Relaxed point defects in TiS (P63/mmc)

Each is one defect in a periodic cell, named by the atoms that it adds and removes. Nearby atoms may have rearranged, and its site needn't be the most stable one. Unless it was free, the lattice is the bulk crystal's, which may come from another functional.

One interstitial He atom (HeS24Ti24), relaxed in r2SCAN with the lattice free:
49
Lattice="-3.2916 -5.7012 6.4067 -6.5832 0 -6.4067 3.2916 -5.7012 -6.4066" pbc="T T T"
Ti -3.294 -5.673 -9.6
Ti -4.892 -2.888 -9.6
S -3.303 -7.639 -8.073
S -5.04 -4.827 -8.061
S -1.541 -4.832 -8.061
He -3.289 -3.819 -7.134
Ti -4.887 -8.525 -6.407
Ti -1.703 -8.528 -6.429
Ti -3.302 -5.912 -6.415
Ti 0.02 -5.736 -6.407
Ti -5.095 -2.762 -6.415
Ti -6.565 -0.083 -6.407
S -6.581 -9.521 -4.828
S -3.282 -9.523 -4.793
S -4.949 -6.672 -4.796
S -1.648 -6.691 -4.815
S 1.642 -6.675 -4.793
S -6.597 -3.805 -4.815
S -3.289 -3.819 -4.805
S 0.011 -3.83 -4.796
S -4.93 -0.956 -4.796
Ti -4.973 -8.598 -3.194
Ti -1.584 -8.604 -3.22
Ti -0.037 -5.755 -3.215
Ti -6.592 -5.668 -3.215
Ti -3.286 -5.675 -3.217
Ti -4.898 -2.895 -3.217
Ti -1.684 -2.888 -3.217
S -3.267 -7.622 -1.666
S -6.578 -7.5 -1.654
S -0.007 -1.898 -1.666
S -1.622 -10.475 -1.593
S -0.012 -7.636 -1.593
S -4.931 -4.754 -1.611
S -1.659 -4.773 -1.611
S -8.233 -4.749 -1.593
S -3.278 -1.93 -1.611
Ti -1.707 -8.552 0
Ti -4.762 -8.485 -0.008
Ti -3.296 -5.793 -0.023
Ti -6.576 -5.696 0
Ti -0.02 -5.727 0
Ti -1.577 -2.839 -0.023
S -3.289 -3.819 1.532
S -4.915 -6.663 1.591
S -1.645 -6.662 1.614
Ti -6.531 -5.736 3.191
Ti -3.29 -5.651 3.187
Ti -1.702 -2.904 3.187

One interstitial B atom (BS36Ti36), relaxed in r2SCAN with the lattice free:
73
Lattice="4.9121 8.508 0 4.9121 -8.508 0 0 0 -12.8099" pbc="T T T"
Ti 4.904 -2.845 -12.797
Ti 0.061 0.031 -12.77
Ti 3.217 0.031 -12.77
Ti 6.551 0.008 -12.797
Ti 1.639 2.763 -12.77
Ti 3.287 5.663 -12.797
S 4.797 -6.553 -11.206
S 3.271 -3.788 -11.206
S 6.551 -3.797 -11.206
S 1.639 -1.084 -11.206
S 4.903 -0.943 -11.206
S 8.199 -0.943 -11.206
B 1.639 0.942 -11.206
S 6.551 1.893 -11.206
S 3.393 1.955 -11.206
S 4.919 4.72 -11.206
Ti 4.903 -2.845 -9.615
Ti 0.061 0.031 -9.641
Ti 3.217 0.031 -9.641
Ti 6.551 0.008 -9.615
Ti 1.639 2.763 -9.641
Ti 4.925 2.839 -9.591
Ti 8.178 2.839 -9.591
Ti 3.287 5.663 -9.615
Ti 6.551 5.656 -9.591
S 4.917 -4.73 -8.004
S 3.278 -1.891 -8.004
S 6.551 -1.894 -8.032
S 1.639 0.942 -7.952
S 4.912 0.939 -8.004
S 8.19 0.939 -8.004
S 3.273 3.778 -8.004
S 6.551 3.778 -7.985
S 4.912 6.617 -8.004
Ti 3.281 -5.678 -6.402
Ti 6.551 -5.66 -6.4
Ti 1.639 -2.834 -6.402
Ti 4.925 -2.833 -6.412
Ti 8.177 -2.833 -6.412
Ti 3.29 -0.011 -6.4
Ti 6.551 -0.016 -6.412
Ti 9.813 -0.011 -6.4
Ti 4.909 2.83 -6.402
S 4.916 -6.622 -4.801
S 3.283 -3.781 -4.801
S 6.551 -3.776 -4.801
S 4.921 -0.953 -4.801
S 8.181 -0.953 -4.801
S 1.639 -0.947 -4.801
S 3.274 1.886 -4.801
S 6.551 1.879 -4.801
S 4.907 4.727 -4.801
Ti 3.281 -5.678 -3.2
Ti 6.551 -5.66 -3.202
Ti 1.639 -2.834 -3.2
Ti 4.925 -2.833 -3.19
Ti 8.177 -2.833 -3.19
Ti 3.29 -0.011 -3.202
Ti 6.551 -0.016 -3.19
Ti 9.813 -0.011 -3.202
Ti 4.909 2.83 -3.2
S 1.639 0.942 -1.65
S 4.917 -4.73 -1.598
S 3.278 -1.891 -1.598
S 6.551 -1.894 -1.57
S 4.912 0.939 -1.598
S 8.19 0.939 -1.598
S 3.273 3.778 -1.598
S 6.551 3.778 -1.617
S 4.912 6.617 -1.598
Ti 4.925 2.839 -0.011
Ti 8.178 2.839 -0.011
Ti 6.551 5.656 -0.011

One interstitial H atom (HS36Ti36, net moment 2.7 μB), relaxed in r2SCAN with the lattice free:
73
Lattice="4.9073 8.4997 0 4.9073 -8.4997 0 0 0 -12.8424" pbc="T T T"
S 3.279 -3.767 -11.252
S 6.559 -3.767 -11.252
S 1.651 -0.946 -11.252
S 4.919 -0.94 -11.29
S 8.187 -0.946 -11.252
S 3.291 1.894 -11.252
S 6.548 1.894 -11.252
S 4.919 -6.606 -11.228
S 4.919 4.727 -11.245
Ti 4.919 -2.783 -9.662
Ti 3.323 -0.018 -9.662
Ti 6.515 -0.018 -9.662
Ti 1.642 -2.832 -9.636
Ti 4.919 2.844 -9.636
Ti 1.68 2.857 -9.637
Ti 8.158 2.857 -9.637
Ti 3.289 5.668 -9.636
Ti 4.919 8.467 -9.637
S 4.919 -4.656 -8.114
S 1.701 0.918 -8.114
S 8.137 0.918 -8.114
S 3.287 -1.882 -8.036
S 6.552 -1.882 -8.036
S 4.919 0.945 -8.036
S 3.277 3.779 -8.016
S 6.561 3.779 -8.016
S 4.919 6.623 -8.016
H 4.919 -6.606 -6.933
Ti 4.919 -8.397 -6.444
Ti 3.368 -5.711 -6.444
Ti 6.47 -5.711 -6.444
Ti 1.665 -2.818 -6.435
Ti 4.919 -2.842 -6.439
Ti 8.173 -2.818 -6.435
Ti 3.271 0.012 -6.439
Ti 6.567 0.012 -6.439
Ti 4.919 2.818 -6.435
S 4.919 4.727 -4.854
S 3.283 -3.778 -4.829
S 6.555 -3.778 -4.829
S 1.643 -0.937 -4.829
S 4.919 -0.94 -4.84
S 8.195 -0.937 -4.829
S 3.279 1.896 -4.829
S 6.559 1.896 -4.829
S 4.919 -6.606 -4.661
Ti 4.919 -2.817 -3.226
Ti 3.293 -0.001 -3.226
Ti 6.545 -0.001 -3.226
Ti 1.696 2.866 -3.201
Ti 4.919 2.853 -3.225
Ti 8.142 2.866 -3.201
Ti 3.296 5.664 -3.225
Ti 6.542 5.664 -3.225
Ti 4.919 8.449 -3.201
S 4.919 -4.714 -1.619
S 3.281 -1.886 -1.619
S 6.558 -1.886 -1.619
S 1.651 0.947 -1.619
S 8.187 0.947 -1.619
S 4.919 0.952 -1.619
S 3.293 3.788 -1.601
S 6.545 3.788 -1.601
S 4.919 6.604 -1.601
Ti 3.295 -5.668 -0.005
Ti 1.648 -2.828 -0.007
Ti 4.919 -2.84 -0.018
Ti 0.012 0.018 -0.005
Ti 3.273 0.011 -0.018
Ti 6.565 0.011 -0.018
Ti 1.636 2.831 -0.005
Ti 4.919 2.837 -0.007
Ti 3.283 5.672 -0.007

One interstitial N atom (NS36Ti36, net moment 2.7 μB), relaxed in r2SCAN with the lattice free:
73
Lattice="4.919 8.52 0 4.919 -8.52 0 0 0 -12.8865" pbc="T T T"
S 4.878 -6.612 -11.366
S 1.641 -1.007 -11.366
S 3.324 1.908 -11.366
S 3.28 -3.798 -11.294
S 6.56 -3.777 -11.331
S 4.938 -0.967 -11.331
S 8.182 -0.967 -11.331
S 6.56 1.884 -11.294
S 4.922 4.722 -11.294
Ti 3.3 -5.701 -9.702
Ti 6.56 -5.633 -9.75
Ti 1.641 -2.829 -9.702
Ti 4.928 -2.847 -9.702
Ti 8.193 -2.847 -9.702
Ti 3.331 -0.04 -9.75
Ti 6.56 -0.019 -9.702
Ti 9.789 -0.04 -9.75
Ti 4.902 2.819 -9.702
N 1.641 0.936 -9.189
S 4.931 -4.741 -8.081
S 3.289 -1.896 -8.081
S 6.56 -1.904 -8.081
S 4.918 0.925 -8.081
S 8.203 0.925 -8.081
S 3.27 3.779 -8.081
S 6.56 3.776 -8.097
S 4.913 6.624 -8.081
S 1.641 0.936 -7.499
Ti 4.936 -2.842 -6.463
Ti 8.185 -2.842 -6.463
Ti 6.56 -0.028 -6.463
Ti 4.95 2.846 -6.464
Ti 8.171 2.846 -6.464
Ti 6.56 5.636 -6.464
Ti 6.56 -5.55 -6.407
Ti 3.402 -0.081 -6.407
Ti 9.718 -0.081 -6.407
S 3.281 -3.797 -4.851
S 6.56 1.882 -4.851
S 4.92 4.723 -4.851
S 4.9 -6.625 -4.841
S 6.56 -3.755 -4.798
S 1.641 -0.981 -4.841
S 4.957 -0.978 -4.798
S 8.163 -0.978 -4.798
S 3.301 1.895 -4.841
Ti 4.906 -2.859 -3.222
Ti 0.006 -0.008 -3.24
Ti 3.276 -0.008 -3.24
Ti 6.56 0.006 -3.222
Ti 1.641 2.824 -3.24
Ti 4.922 2.83 -3.244
Ti 8.199 2.83 -3.244
Ti 3.295 5.661 -3.222
Ti 6.56 5.668 -3.244
S 6.56 3.776 -1.659
S 4.914 -4.746 -1.637
S 3.276 -1.909 -1.637
S 6.56 -1.904 -1.621
S 1.641 0.936 -1.633
S 4.922 0.943 -1.637
S 8.198 0.943 -1.637
S 3.288 3.774 -1.637
S 4.926 6.611 -1.637
Ti 4.9 -2.862 -0.035
Ti 3.288 -0.015 -0.035
Ti 6.56 0.013 -0.035
Ti 1.641 2.838 -0.035
Ti 4.947 2.845 -0.028
Ti 8.174 2.845 -0.028
Ti 6.56 5.639 -0.028
Ti 3.301 5.658 -0.035
Ti 4.914 8.505 -0.035
